Relaxed structures from a DFT study of WCl6 adsorbed on bare Ru(0001)

They can include metastable forms and reference structures, such as a clean host or a free molecule. Learned potentials proposed many of the starting structures, and made any amorphous part.

A slab (Cl6Ru64W), relaxed in r2SCAN+rVV10 with the first 32 atoms held:
71
Lattice="10.788 0 0 -5.394 9.3427 0 0 0 27" pbc="T T F"
Ru 0 1.557 5
Ru 2.697 1.557 5
Ru 5.394 1.557 5
Ru 8.091 1.557 5
Ru -1.349 3.893 5
Ru 1.349 3.893 5
Ru 4.045 3.893 5
Ru 6.743 3.893 5
Ru -2.697 6.229 5
Ru 0 6.229 5
Ru 2.697 6.229 5
Ru 5.394 6.229 5
Ru -4.045 8.564 5
Ru -1.349 8.564 5
Ru 1.349 8.564 5
Ru 4.045 8.564 5
Ru 1.349 0.779 7.126
Ru 4.045 0.779 7.126
Ru 6.743 0.779 7.126
Ru 9.44 0.779 7.126
Ru 0 3.114 7.126
Ru 2.697 3.114 7.126
Ru 5.394 3.114 7.126
Ru 8.091 3.114 7.126
Ru -1.349 5.45 7.126
Ru 1.349 5.45 7.126
Ru 4.045 5.45 7.126
Ru 6.743 5.45 7.126
Ru -2.697 7.786 7.126
Ru 0 7.786 7.126
Ru 2.697 7.786 7.126
Ru 5.394 7.786 7.126
Ru 2.693 1.551 9.249
Ru 5.407 1.55 9.242
Ru 8.094 1.552 9.238
Ru 4.049 3.892 9.249
Ru 6.752 3.891 9.242
Ru -2.687 6.225 9.248
Ru 0 6.215 9.247
Ru 5.396 6.221 9.241
Ru -4.037 8.563 9.248
Ru -1.345 8.559 9.247
Ru 1.354 8.565 9.24
Ru 4.053 8.562 9.241
Ru 0.009 1.556 9.259
Ru -1.34 3.888 9.261
Ru 1.358 3.89 9.265
Ru 2.705 6.217 9.251
Ru 6.689 0.742 11.321
Ru 1.323 0.775 11.291
Ru 4.024 0.79 11.304
Ru 9.461 0.764 11.309
Ru 0.021 3.121 11.295
Ru 2.672 3.127 11.29
Ru 8.09 3.135 11.312
Ru 5.425 3.156 11.297
Ru -1.358 5.426 11.291
Ru 1.352 5.414 11.29
Ru 4.048 5.449 11.29
Ru 6.747 5.494 11.286
Ru -2.714 7.772 11.285
Ru -0.001 7.754 11.307
Ru 2.747 7.781 11.296
Ru 5.43 7.764 11.285
Cl 6.665 2.807 13.384
Cl 3.042 9.068 13.367
Cl 3.999 1.074 13.652
Cl 0.228 7.624 13.66
W 6.298 0.541 14.285
Cl 7.802 1.392 15.822
Cl -0.209 9.252 16.21

A slab (Cl6Ru64W), relaxed in r2SCAN+rVV10 with the first 32 atoms held:
71
Lattice="10.788 0 0 -5.394 9.3427 0 0 0 27" pbc="T T F"
Ru 0 1.557 5
Ru 2.697 1.557 5
Ru 5.394 1.557 5
Ru 8.091 1.557 5
Ru -1.349 3.893 5
Ru 1.349 3.893 5
Ru 4.045 3.893 5
Ru 6.743 3.893 5
Ru -2.697 6.229 5
Ru 0 6.229 5
Ru 2.697 6.229 5
Ru 5.394 6.229 5
Ru -4.045 8.564 5
Ru -1.349 8.564 5
Ru 1.349 8.564 5
Ru 4.045 8.564 5
Ru 1.349 0.779 7.126
Ru 4.045 0.779 7.126
Ru 6.743 0.779 7.126
Ru 9.44 0.779 7.126
Ru 0 3.114 7.126
Ru 2.697 3.114 7.126
Ru 5.394 3.114 7.126
Ru 8.091 3.114 7.126
Ru -1.349 5.45 7.126
Ru 1.349 5.45 7.126
Ru 4.045 5.45 7.126
Ru 6.743 5.45 7.126
Ru -2.697 7.786 7.126
Ru 0 7.786 7.126
Ru 2.697 7.786 7.126
Ru 5.394 7.786 7.126
Ru 0.007 1.541 9.242
Ru 2.709 1.55 9.241
Ru 5.402 1.557 9.245
Ru 8.096 1.551 9.242
Ru -1.351 3.894 9.244
Ru 1.366 3.895 9.242
Ru 0.008 6.228 9.242
Ru -1.344 8.557 9.245
Ru 1.362 8.557 9.245
Ru 4.057 3.891 9.259
Ru 6.749 3.89 9.257
Ru -2.691 6.225 9.257
Ru 2.708 6.227 9.258
Ru 5.403 6.223 9.26
Ru -4.039 8.556 9.259
Ru 4.052 8.556 9.258
Ru 0.008 3.11 11.228
Ru 1.372 0.762 11.309
Ru 4.074 0.762 11.285
Ru 6.716 0.759 11.285
Ru 9.423 0.764 11.309
Ru 2.723 3.102 11.309
Ru 5.398 3.113 11.294
Ru 8.076 3.098 11.313
Ru -1.342 5.471 11.313
Ru 1.353 5.471 11.309
Ru 4.072 5.459 11.299
Ru 6.728 5.458 11.3
Ru -2.694 7.783 11.294
Ru 0.004 7.819 11.285
Ru 2.703 7.782 11.296
Ru 5.4 7.758 11.299
Cl 1.671 2.149 13.41
Cl 9.056 2.118 13.418
Cl -0.004 5.105 13.418
W -0.029 3.127 14.92
Cl -1.734 4.112 16.035
Cl -0.028 1.179 16.075
Cl 1.655 4.098 16.083

A slab (Cl6Ru64W), relaxed in r2SCAN+rVV10 with the first 32 atoms held:
71
Lattice="10.788 0 0 -5.394 9.3427 0 0 0 27" pbc="T T F"
Ru 0 1.557 5
Ru 2.697 1.557 5
Ru 5.394 1.557 5
Ru 8.091 1.557 5
Ru -1.349 3.893 5
Ru 1.349 3.893 5
Ru 4.045 3.893 5
Ru 6.743 3.893 5
Ru -2.697 6.229 5
Ru 0 6.229 5
Ru 2.697 6.229 5
Ru 5.394 6.229 5
Ru -4.045 8.564 5
Ru -1.349 8.564 5
Ru 1.349 8.564 5
Ru 4.045 8.564 5
Ru 1.349 0.779 7.126
Ru 4.045 0.779 7.126
Ru 6.743 0.779 7.126
Ru 9.44 0.779 7.126
Ru 0 3.114 7.126
Ru 2.697 3.114 7.126
Ru 5.394 3.114 7.126
Ru 8.091 3.114 7.126
Ru -1.349 5.45 7.126
Ru 1.349 5.45 7.126
Ru 4.045 5.45 7.126
Ru 6.743 5.45 7.126
Ru -2.697 7.786 7.126
Ru 0 7.786 7.126
Ru 2.697 7.786 7.126
Ru 5.394 7.786 7.126
Ru 0.011 1.543 9.245
Ru 5.411 1.566 9.248
Ru 1.36 3.883 9.246
Ru 6.743 3.874 9.248
Ru -2.701 6.22 9.236
Ru 0.007 6.224 9.228
Ru 2.711 6.223 9.246
Ru -1.344 8.572 9.238
Ru 4.063 8.562 9.245
Ru 2.704 1.547 9.259
Ru 8.095 1.555 9.259
Ru -1.347 3.889 9.254
Ru 4.052 3.89 9.259
Ru 5.406 6.228 9.259
Ru -4.035 8.558 9.257
Ru 1.353 8.566 9.252
Ru 4.067 0.781 11.332
Ru 6.761 0.795 11.278
Ru 9.384 0.809 11.287
Ru -0.03 3.089 11.279
Ru 2.729 3.133 11.286
Ru 5.387 3.12 11.294
Ru 8.086 3.091 11.279
Ru 1.361 5.443 11.311
Ru 4.045 5.415 11.285
Ru 6.75 5.434 11.333
Ru -1.328 5.467 11.29
Ru -2.666 7.768 11.315
Ru -0.004 7.759 11.29
Ru 2.703 7.823 11.276
Ru 1.345 0.837 11.379
Ru 5.342 7.763 11.376
Cl 0.042 6.2 13.234
W -3.823 8.458 13.416
Cl 0.849 1.488 13.637
Cl 4.55 7.945 13.638
Cl 3.787 0.241 13.657
Cl 7.063 5.972 13.656
Cl -3.58 8.317 15.739

A slab (Cl6Ru64W, net moment 0.2 μB), relaxed in r2SCAN+rVV10 with the first 32 atoms held:
71
Lattice="10.788 0 0 -5.394 9.3427 0 0 0 27" pbc="T T F"
Ru 0 1.557 5
Ru 2.697 1.557 5
Ru 5.394 1.557 5
Ru 8.091 1.557 5
Ru -1.349 3.893 5
Ru 1.349 3.893 5
Ru 4.045 3.893 5
Ru 6.743 3.893 5
Ru -2.697 6.229 5
Ru 0 6.229 5
Ru 2.697 6.229 5
Ru 5.394 6.229 5
Ru -4.045 8.564 5
Ru -1.349 8.564 5
Ru 1.349 8.564 5
Ru 4.045 8.564 5
Ru 1.349 0.779 7.126
Ru 4.045 0.779 7.126
Ru 6.743 0.779 7.126
Ru 9.44 0.779 7.126
Ru 0 3.114 7.126
Ru 2.697 3.114 7.126
Ru 5.394 3.114 7.126
Ru 8.091 3.114 7.126
Ru -1.349 5.45 7.126
Ru 1.349 5.45 7.126
Ru 4.045 5.45 7.126
Ru 6.743 5.45 7.126
Ru -2.697 7.786 7.126
Ru 0 7.786 7.126
Ru 2.697 7.786 7.126
Ru 5.394 7.786 7.126
Ru 5.411 1.542 9.25
Ru 0 1.554 9.211
Ru 2.704 1.551 9.24
Ru 1.357 3.887 9.224
Ru 4.048 3.883 9.244
Ru 6.755 3.882 9.247
Ru -2.695 6.22 9.244
Ru 0.008 6.231 9.246
Ru 8.088 1.55 9.257
Ru -1.34 3.889 9.255
Ru 2.704 6.237 9.251
Ru 5.408 6.238 9.254
Ru -4.035 8.57 9.251
Ru -1.35 8.566 9.263
Ru 1.36 8.561 9.259
Ru 4.068 8.558 9.266
Ru 4.072 0.782 11.338
Ru 6.768 0.759 11.289
Ru 9.426 0.798 11.284
Ru 0.015 3.107 11.315
Ru 2.655 3.123 11.295
Ru 5.422 3.117 11.282
Ru 8.117 3.093 11.279
Ru -1.362 5.431 11.27
Ru 4.073 5.44 11.278
Ru 6.744 5.401 11.29
Ru 1.349 5.461 11.301
Ru 0.035 7.79 11.28
Ru 2.686 7.814 11.288
Ru 1.332 0.811 11.369
Ru -2.632 7.732 11.353
Ru 5.362 7.783 11.38
Cl 1.37 3.997 13.227
Cl 5.387 4.593 13.229
W -3.657 9.186 13.436
Cl -2.377 7.105 13.671
Cl 3.913 0.89 13.757
Cl 5.128 7.925 13.784
Cl 0.995 1.233 15.104

A slab (Cl6Ru64W, net moment 1 μB), relaxed in r2SCAN+rVV10 with the first 32 atoms held:
71
Lattice="10.788 0 0 -5.394 9.3427 0 0 0 27" pbc="T T F"
Ru 0 1.557 5
Ru 2.697 1.557 5
Ru 5.394 1.557 5
Ru 8.091 1.557 5
Ru -1.349 3.893 5
Ru 1.349 3.893 5
Ru 4.045 3.893 5
Ru 6.743 3.893 5
Ru -2.697 6.229 5
Ru 0 6.229 5
Ru 2.697 6.229 5
Ru 5.394 6.229 5
Ru -4.045 8.564 5
Ru -1.349 8.564 5
Ru 1.349 8.564 5
Ru 4.045 8.564 5
Ru 1.349 0.779 7.126
Ru 4.045 0.779 7.126
Ru 6.743 0.779 7.126
Ru 9.44 0.779 7.126
Ru 0 3.114 7.126
Ru 2.697 3.114 7.126
Ru 5.394 3.114 7.126
Ru 8.091 3.114 7.126
Ru -1.349 5.45 7.126
Ru 1.349 5.45 7.126
Ru 4.045 5.45 7.126
Ru 6.743 5.45 7.126
Ru -2.697 7.786 7.126
Ru 0 7.786 7.126
Ru 2.697 7.786 7.126
Ru 5.394 7.786 7.126
Ru 2.694 1.55 9.25
Ru 5.405 1.55 9.244
Ru 8.095 1.552 9.238
Ru 4.048 3.893 9.248
Ru 6.752 3.891 9.241
Ru -2.687 6.225 9.247
Ru 0 6.216 9.248
Ru 5.396 6.222 9.241
Ru -4.036 8.563 9.248
Ru -1.344 8.559 9.248
Ru 1.353 8.564 9.242
Ru 4.053 8.562 9.239
Ru 0.009 1.556 9.26
Ru -1.339 3.889 9.261
Ru 1.358 3.889 9.267
Ru 2.705 6.216 9.25
Ru 6.695 0.745 11.32
Ru 1.327 0.777 11.29
Ru 4.027 0.791 11.307
Ru 9.46 0.758 11.31
Ru 0.025 3.123 11.296
Ru 2.672 3.127 11.29
Ru 8.085 3.136 11.313
Ru 5.425 3.157 11.294
Ru -1.356 5.429 11.291
Ru 1.351 5.413 11.29
Ru 4.048 5.448 11.289
Ru 6.748 5.494 11.286
Ru -2.715 7.772 11.284
Ru 0.003 7.755 11.308
Ru 2.748 7.783 11.293
Ru 5.431 7.765 11.284
Cl 6.685 2.849 13.381
Cl 3.094 9.056 13.371
Cl 4.009 1.086 13.662
Cl 0.244 7.617 13.666
W 6.329 0.553 14.291
Cl 7.842 1.419 15.81
Cl -0.17 9.264 16.221

A slab (Cl6Ru64W, net moment 0.5 μB), relaxed in rev-vdW-DF2 with the first 32 atoms held:
71
Lattice="10.8452 0 0 -5.4226 9.3922 0 0 0 27.1431" pbc="T T F"
Ru 0 1.565 5.026
Ru 2.711 1.565 5.026
Ru 5.423 1.565 5.026
Ru 8.134 1.565 5.026
Ru -1.356 3.914 5.026
Ru 1.356 3.914 5.026
Ru 4.066 3.914 5.026
Ru 6.779 3.914 5.026
Ru -2.711 6.262 5.026
Ru 0 6.262 5.026
Ru 2.711 6.262 5.026
Ru 5.423 6.262 5.026
Ru -4.066 8.609 5.026
Ru -1.356 8.609 5.026
Ru 1.356 8.609 5.026
Ru 4.066 8.609 5.026
Ru 1.356 0.783 7.164
Ru 4.066 0.783 7.164
Ru 6.779 0.783 7.164
Ru 9.49 0.783 7.164
Ru 0 3.131 7.164
Ru 2.711 3.131 7.164
Ru 5.423 3.131 7.164
Ru 8.134 3.131 7.164
Ru -1.356 5.479 7.164
Ru 1.356 5.479 7.164
Ru 4.066 5.479 7.164
Ru 6.779 5.479 7.164
Ru -2.711 7.827 7.164
Ru 0 7.827 7.164
Ru 2.711 7.827 7.164
Ru 5.423 7.827 7.164
Ru 0.008 1.564 9.307
Ru 2.706 1.56 9.297
Ru 5.435 1.559 9.288
Ru 8.134 1.56 9.288
Ru -1.349 3.91 9.308
Ru 1.364 3.911 9.313
Ru 4.069 3.914 9.296
Ru 6.786 3.912 9.29
Ru -0.001 6.248 9.295
Ru -2.702 6.259 9.294
Ru 2.718 6.251 9.298
Ru 5.424 6.255 9.287
Ru -4.059 8.609 9.295
Ru -1.353 8.605 9.296
Ru 1.36 8.611 9.287
Ru 4.073 8.608 9.288
Ru 6.783 5.525 11.347
Ru -2.73 7.813 11.347
Ru 5.46 7.805 11.346
Ru 6.724 0.746 11.385
Ru 1.333 0.779 11.352
Ru 4.047 0.795 11.367
Ru 9.511 0.767 11.371
Ru 0.02 3.139 11.356
Ru 2.686 3.146 11.35
Ru 5.451 3.173 11.358
Ru 8.134 3.153 11.373
Ru 1.359 5.442 11.351
Ru -1.365 5.458 11.352
Ru 4.069 5.477 11.35
Ru -0.001 7.796 11.368
Ru 2.761 7.823 11.357
Cl 6.715 2.863 13.443
Cl 3.105 9.101 13.434
Cl 4.06 1.097 13.721
Cl 0.258 7.689 13.724
W 6.376 0.568 14.332
Cl 7.896 1.438 15.853
Cl -0.149 9.326 16.274

A slab (Cl6Ru64W, net moment 1 μB), relaxed in vdW-DF2 with the first 32 atoms held:
71
Lattice="11.1785 0 0 -5.5893 9.6809 0 0 0 27.9774" pbc="T T F"
Ru 0 1.613 5.181
Ru 2.795 1.613 5.181
Ru 5.589 1.613 5.181
Ru 8.384 1.613 5.181
Ru -1.398 4.034 5.181
Ru 1.398 4.034 5.181
Ru 4.191 4.034 5.181
Ru 6.987 4.034 5.181
Ru -2.795 6.455 5.181
Ru 0 6.455 5.181
Ru 2.795 6.455 5.181
Ru 5.589 6.455 5.181
Ru -4.191 8.874 5.181
Ru -1.398 8.874 5.181
Ru 1.398 8.874 5.181
Ru 4.191 8.874 5.181
Ru 1.398 0.807 7.384
Ru 4.191 0.807 7.384
Ru 6.987 0.807 7.384
Ru 9.782 0.807 7.384
Ru 0 3.227 7.384
Ru 2.795 3.227 7.384
Ru 5.589 3.227 7.384
Ru 8.384 3.227 7.384
Ru -1.398 5.647 7.384
Ru 1.398 5.647 7.384
Ru 4.191 5.647 7.384
Ru 6.987 5.647 7.384
Ru -2.795 8.068 7.384
Ru 0 8.068 7.384
Ru 2.795 8.068 7.384
Ru 5.589 8.068 7.384
Ru 0.004 1.612 9.596
Ru 2.79 1.606 9.584
Ru 5.597 1.607 9.58
Ru 8.383 1.608 9.575
Ru -1.392 4.027 9.596
Ru 1.406 4.032 9.597
Ru 4.196 4.033 9.587
Ru 6.994 4.034 9.575
Ru -0.002 6.443 9.582
Ru 2.801 6.446 9.589
Ru 5.59 6.448 9.57
Ru -2.787 6.453 9.578
Ru -4.183 8.872 9.578
Ru -1.393 8.871 9.589
Ru 1.398 8.873 9.579
Ru 4.2 8.872 9.574
Ru 1.37 0.803 11.694
Ru 4.166 0.82 11.723
Ru 6.931 0.769 11.71
Ru 9.809 0.795 11.711
Ru 0.025 3.237 11.702
Ru 2.766 3.245 11.694
Ru 5.617 3.276 11.703
Ru 8.391 3.252 11.712
Ru -1.409 5.623 11.695
Ru 1.401 5.605 11.694
Ru 4.194 5.644 11.695
Ru 6.99 5.697 11.69
Ru -0.001 8.032 11.723
Ru 5.631 8.045 11.689
Ru -2.818 8.051 11.691
Ru 2.85 8.061 11.701
Cl 6.909 2.896 13.943
Cl 3.163 9.392 13.935
Cl 4.159 1.092 14.195
Cl 0.239 7.9 14.196
W 6.517 0.541 14.935
Cl 8.048 1.421 16.499
Cl -0.239 9.546 16.864

A slab (Cl6Ru64W), relaxed in rev-vdW-DF2 with the first 32 atoms held:
71
Lattice="10.8452 0 0 -5.4226 9.3922 0 0 0 27.1431" pbc="T T F"
Ru 0 1.565 5.026
Ru 2.711 1.565 5.026
Ru 5.423 1.565 5.026
Ru 8.134 1.565 5.026
Ru -1.356 3.914 5.026
Ru 1.356 3.914 5.026
Ru 4.066 3.914 5.026
Ru 6.779 3.914 5.026
Ru -2.711 6.262 5.026
Ru 0 6.262 5.026
Ru 2.711 6.262 5.026
Ru 5.423 6.262 5.026
Ru -4.066 8.609 5.026
Ru -1.356 8.609 5.026
Ru 1.356 8.609 5.026
Ru 4.066 8.609 5.026
Ru 1.356 0.783 7.164
Ru 4.066 0.783 7.164
Ru 6.779 0.783 7.164
Ru 9.49 0.783 7.164
Ru 0 3.131 7.164
Ru 2.711 3.131 7.164
Ru 5.423 3.131 7.164
Ru 8.134 3.131 7.164
Ru -1.356 5.479 7.164
Ru 1.356 5.479 7.164
Ru 4.066 5.479 7.164
Ru 6.779 5.479 7.164
Ru -2.711 7.827 7.164
Ru 0 7.827 7.164
Ru 2.711 7.827 7.164
Ru 5.423 7.827 7.164
Ru 0.001 1.561 9.261
Ru 2.715 1.56 9.285
Ru 5.438 1.552 9.298
Ru 8.13 1.559 9.302
Ru -1.349 3.912 9.301
Ru 1.364 3.906 9.272
Ru 4.068 3.905 9.293
Ru 6.789 3.902 9.295
Ru -2.71 6.253 9.293
Ru 0.005 6.265 9.294
Ru 2.717 6.27 9.298
Ru 5.436 6.273 9.303
Ru -4.056 8.616 9.3
Ru -1.36 8.61 9.312
Ru 1.366 8.607 9.304
Ru 4.09 8.603 9.314
Ru 6.802 0.763 11.348
Ru 9.471 0.806 11.345
Ru 5.447 3.131 11.345
Ru 8.162 3.109 11.34
Ru -1.369 5.459 11.331
Ru 4.091 5.471 11.338
Ru 0.035 7.828 11.34
Ru 2.696 7.853 11.348
Ru 1.335 0.818 11.438
Ru 4.089 0.784 11.392
Ru 0.009 3.124 11.375
Ru 2.673 3.136 11.358
Ru 6.782 5.429 11.352
Ru 1.355 5.491 11.362
Ru -2.647 7.776 11.427
Ru 5.389 7.821 11.453
Cl 1.377 4.001 13.284
Cl 5.407 4.621 13.288
W -3.728 9.179 13.484
Cl -2.459 7.08 13.743
Cl 3.899 0.809 13.81
Cl 5.092 7.965 13.856
Cl 1.011 1.207 15.169

A slab (Cl6Ru64W), relaxed in vdW-DF2 with the first 32 atoms held:
71
Lattice="11.1785 0 0 -5.5893 9.6809 0 0 0 27.9774" pbc="T T F"
Ru 0 1.613 5.181
Ru 2.795 1.613 5.181
Ru 5.589 1.613 5.181
Ru 8.384 1.613 5.181
Ru -1.398 4.034 5.181
Ru 1.398 4.034 5.181
Ru 4.191 4.034 5.181
Ru 6.987 4.034 5.181
Ru -2.795 6.455 5.181
Ru 0 6.455 5.181
Ru 2.795 6.455 5.181
Ru 5.589 6.455 5.181
Ru -4.191 8.874 5.181
Ru -1.398 8.874 5.181
Ru 1.398 8.874 5.181
Ru 4.191 8.874 5.181
Ru 1.398 0.807 7.384
Ru 4.191 0.807 7.384
Ru 6.987 0.807 7.384
Ru 9.782 0.807 7.384
Ru 0 3.227 7.384
Ru 2.795 3.227 7.384
Ru 5.589 3.227 7.384
Ru 8.384 3.227 7.384
Ru -1.398 5.647 7.384
Ru 1.398 5.647 7.384
Ru 4.191 5.647 7.384
Ru 6.987 5.647 7.384
Ru -2.795 8.068 7.384
Ru 0 8.068 7.384
Ru 2.795 8.068 7.384
Ru 5.589 8.068 7.384
Ru 0.006 1.611 9.544
Ru 2.796 1.604 9.576
Ru 5.604 1.6 9.59
Ru 8.38 1.607 9.583
Ru -1.389 4.031 9.585
Ru 1.405 4.027 9.556
Ru 4.193 4.022 9.577
Ru 6.998 4.023 9.579
Ru -2.793 6.448 9.585
Ru 0.006 6.459 9.574
Ru 2.8 6.463 9.586
Ru 5.602 6.466 9.588
Ru -4.179 8.883 9.595
Ru -1.408 8.879 9.609
Ru 1.407 8.872 9.586
Ru 4.215 8.869 9.594
Ru 4.227 0.814 11.748
Ru 7.015 0.785 11.691
Ru 9.766 0.832 11.68
Ru 0.012 3.216 11.716
Ru 2.749 3.236 11.694
Ru 5.622 3.227 11.686
Ru 8.416 3.204 11.68
Ru -1.407 5.625 11.666
Ru 4.215 5.643 11.675
Ru 6.995 5.596 11.691
Ru 1.395 5.668 11.703
Ru 0.041 8.067 11.68
Ru 2.779 8.096 11.688
Ru 1.374 0.835 11.848
Ru -2.72 8.009 11.794
Ru 5.545 8.063 11.782
Cl 1.436 4.202 13.744
Cl 5.588 4.747 13.737
W -3.795 9.554 13.954
Cl 4.016 0.952 14.283
Cl -2.502 7.425 14.258
Cl 5.344 8.241 14.312
Cl 0.996 1.331 15.607
